Relaxed surfaces of NiGa4N5 (P-4m2)

Miller indices refer to the conventional cell with roughly a = 3.2 Å, c = 22.1 Å. A slab's termination, or an adsorbate's site, needn't be the most stable one. Unless it was free, the lattice is the bulk crystal's, which may come from another functional.

A (001) slab (32 Ga, 40 N and 8 Ni atoms), relaxed in r2SCAN:
80
Lattice="6.3254 0 0 0 6.3254 0 0 0 36.2282" pbc="T T F"
N 3.163 0 7.273
N 0 3.163 7.273
Ni 3.163 1.388 8.161
Ni 0 1.775 8.161
Ni 0 4.55 8.161
Ni 3.163 4.938 8.161
N 1.581 1.581 9.067
N 4.744 1.581 9.067
N 1.581 4.744 9.067
N 4.744 4.744 9.067
Ga 1.567 0 10.189
Ga 4.758 0 10.189
Ga 1.596 3.163 10.189
Ga 4.73 3.163 10.189
N 0 0 11.336
N 3.163 0 11.321
N 0 3.163 11.321
N 3.163 3.163 11.336
Ga 0 1.585 12.458
Ga 3.163 1.578 12.458
Ga 0 4.74 12.458
Ga 3.163 4.748 12.458
N 1.581 1.581 13.59
N 4.744 1.581 13.59
N 1.581 4.744 13.59
N 4.744 4.744 13.59
Ga 1.581 0 14.72
Ga 4.745 0 14.72
Ga 1.582 3.163 14.72
Ga 4.743 3.163 14.72
N 0 0 15.852
N 3.163 0 15.851
N 0 3.163 15.851
N 3.163 3.163 15.852
Ga 0 1.582 16.983
Ga 3.163 1.581 16.983
Ga 0 4.744 16.983
Ga 3.163 4.744 16.983
N 1.581 1.581 18.114
N 4.744 1.581 18.114
N 1.581 4.744 18.114
N 4.744 4.744 18.114
Ga 1.581 0 19.245
Ga 4.744 0 19.245
Ga 1.582 3.163 19.245
Ga 4.744 3.163 19.245
N 0 0 20.377
N 3.163 0 20.376
N 0 3.163 20.376
N 3.163 3.163 20.377
Ga 0 1.582 21.508
Ga 3.163 1.581 21.508
Ga 0 4.743 21.508
Ga 3.163 4.745 21.508
N 1.581 1.581 22.639
N 4.744 1.581 22.639
N 1.581 4.744 22.639
N 4.744 4.744 22.639
Ga 1.578 0 23.77
Ga 4.748 0 23.77
Ga 1.585 3.163 23.77
Ga 4.74 3.163 23.77
N 0 0 24.907
N 3.163 0 24.892
N 0 3.163 24.892
N 3.163 3.163 24.907
Ga 0 1.596 26.04
Ga 3.163 1.567 26.04
Ga 0 4.73 26.04
Ga 3.163 4.758 26.04
N 1.581 1.581 27.161
N 4.744 1.581 27.161
N 1.581 4.744 27.161
N 4.744 4.744 27.161
Ni 1.388 0 28.067
Ni 4.938 0 28.067
Ni 1.775 3.163 28.067
Ni 4.55 3.163 28.067
N 0 0 28.955
N 3.163 3.163 28.955

A (001) slab (32 Ga, 40 N and 8 Ni atoms), relaxed in r2SCAN with the first 48 atoms held:
80
Lattice="6.3254 0 0 0 6.3254 0 0 0 35.2611" pbc="T T F"
N 0 0 11.33
N 3.163 0 11.33
N 0 3.163 11.33
N 3.163 3.163 11.33
Ga 0.005 1.581 12.458
Ga 3.158 1.581 12.458
Ga 3.168 4.744 12.458
Ga 6.321 4.744 12.458
N 1.581 1.581 13.593
N 4.744 1.581 13.587
N 1.581 4.744 13.587
N 4.744 4.744 13.593
Ga 4.744 0.001 14.72
Ga 1.581 3.164 14.72
Ga 4.744 3.161 14.72
Ga 1.581 6.324 14.72
N 0 0 15.852
N 3.163 0 15.852
N 0 3.163 15.852
N 3.163 3.163 15.852
Ga 0 1.581 16.983
Ga 3.162 1.581 16.983
Ga 0 4.744 16.983
Ga 3.163 4.744 16.983
N 1.581 1.581 18.114
N 4.744 1.581 18.114
N 1.581 4.744 18.114
N 4.744 4.744 18.114
Ga 1.581 0 19.245
Ga 4.744 0 19.245
Ga 1.581 3.162 19.245
Ga 4.744 3.163 19.245
N 0 0 20.376
N 3.163 0 20.376
N 0 3.163 20.376
N 3.163 3.163 20.376
Ga 3.164 1.581 21.508
Ga 6.324 1.581 21.508
Ga 0.001 4.744 21.508
Ga 3.161 4.744 21.508
N 1.581 1.581 22.635
N 4.744 1.581 22.642
N 1.581 4.744 22.642
N 4.744 4.744 22.635
Ga 1.581 0.005 23.771
Ga 1.581 3.158 23.771
Ga 4.744 3.168 23.771
Ga 4.744 6.321 23.771
N 0 0 7.423
N 3.163 0 7.423
N 0 3.163 7.423
N 3.163 3.163 7.423
Ni 0 1.581 8.019
Ni 3.163 1.581 8.019
Ni 0 4.744 8.019
Ni 3.163 4.744 8.019
N 1.581 1.581 9.107
N 4.744 1.581 9.106
N 1.581 4.744 9.106
N 4.744 4.744 9.107
Ga 4.744 0.001 10.194
Ga 1.581 3.164 10.194
Ga 4.744 3.162 10.194
Ga 1.581 6.324 10.194
N 0 0 24.901
N 3.163 0 24.901
N 0 3.163 24.901
N 3.163 3.163 24.901
Ga 3.164 1.581 26.044
Ga 6.324 1.581 26.044
Ga 0.001 4.744 26.044
Ga 3.161 4.744 26.044
N 1.581 1.581 27.173
N 4.744 1.581 27.176
N 1.581 4.744 27.176
N 4.744 4.744 27.173
Ni 1.581 0.001 28.025
Ni 1.581 3.162 28.025
Ni 4.744 3.164 28.025
Ni 4.744 6.324 28.025
